Relaxed crystal structures

Cu6NbVSe8 (P-42m), relaxed in r2SCAN:
{"group": "P-42m", "cell": {"a": 5.624, "c": 11.236}, "sites": [["Cu", "2e", 0.5, 0, 0], ["Cu", "2f", 0.5, 0, 0.5], ["Cu", "2g", 0, 0, 0.2525], ["Nb", "1a", 0, 0, 0], ["V", "1c", 0, 0, 0.5], ["Se", "4n", 0.2414, 0.2414, 0.38], ["Se", "4n", 0.2508, 0.2508, 0.8738]]}

Rb2AgNbS4 (Fddd), relaxed in r2SCAN:
{"group": "Fddd", "origin": 2, "cell": {"a": 5.88, "b": 13.683, "c": 23.998}, "sites": [["Nb", "8a", 0.125, 0.125, 0.125], ["Ag", "8b", 0.125, 0.125, 0.625], ["Rb", "16g", 0.125, 0.125, 0.4477], ["S", "32h", 0.9058, 0.2253, 0.18]]}

Li6TaNbS8 (F-43m), relaxed in r2SCAN:
{"group": "F-43m", "cell": {"a": 12.134}, "sites": [["Nb", "4a", 0, 0, 0], ["Ta", "4b", 0.5, 0.5, 0.5], ["Li", "24f", 0.25, 0, 0], ["S", "16e", 0.1081, 0.1081, 0.1081], ["S", "16e", 0.608, 0.608, 0.608]]}

Li6NbPS8 (F-43m), relaxed in r2SCAN:
{"group": "F-43m", "cell": {"a": 12.048}, "sites": [["Nb", "4a", 0, 0, 0], ["P", "4b", 0.5, 0.5, 0.5], ["Li", "24f", 0.2525, 0, 0], ["S", "16e", 0.1089, 0.1089, 0.1089], ["S", "16e", 0.5983, 0.5983, 0.5983]]}

Na3NbS4 (P-43m), relaxed in r2SCAN:
{"group": "P-43m", "cell": {"a": 6.894}, "sites": [["Nb", "1a", 0, 0, 0], ["Na", "3d", 0.5, 0, 0], ["S", "4e", 0.1912, 0.1912, 0.1912]]}

Na6NbPS8 (F-43m), relaxed in r2SCAN:
{"group": "F-43m", "cell": {"a": 13.689}, "sites": [["Nb", "4a", 0, 0, 0], ["P", "4b", 0.5, 0.5, 0.5], ["Na", "24f", 0.2524, 0, 0], ["S", "16e", 0.0963, 0.0963, 0.0963], ["S", "16e", 0.5868, 0.5868, 0.5868]]}

Li6NbPS8 (Pm), relaxed in r2SCAN:
{"group": "Pm", "cell": {"a": 6.744, "b": 7.85, "c": 6.276, "beta": 90.15}, "sites": [["P", "1a", 0.818, 0, 0], ["Nb", "1b", 0.1729, 0.5, 0.5131], ["S", "2c", 0.6726, 0.2141, 0.8934], ["S", "1a", 0.103, 0, 0.8855], ["S", "1a", 0.8213, 0, 0.3267], ["S", "2c", 0.3276, 0.2592, 0.3962], ["S", "1b", 0.851, 0.5, 0.4011], ["S", "1b", 0.1854, 0.5, 0.876], ["Li", "2c", 0.3188, 0.2323, 1.0081], ["Li", "2c", 0.6748, 0.242, 0.5004], ["Li", "1a", 0.1431, 0, 0.4927], ["Li", "1b", 0.8402, 0.5, 1.0033]]}

Li6NbPS8 (P-42m), relaxed in r2SCAN:
{"group": "P-42m", "cell": {"a": 5.588, "c": 10.594}, "sites": [["P", "1a", 0, 0, 0], ["Nb", "1b", 0.5, 0.5, 0.5], ["Li", "1c", 0, 0, 0.5], ["Li", "1d", 0.5, 0.5, 0], ["Li", "4m", 0, 0.5, 0.2392], ["S", "4n", 0.2138, 0.2138, 0.1103], ["S", "4n", 0.7342, 0.7342, 0.6258]]}
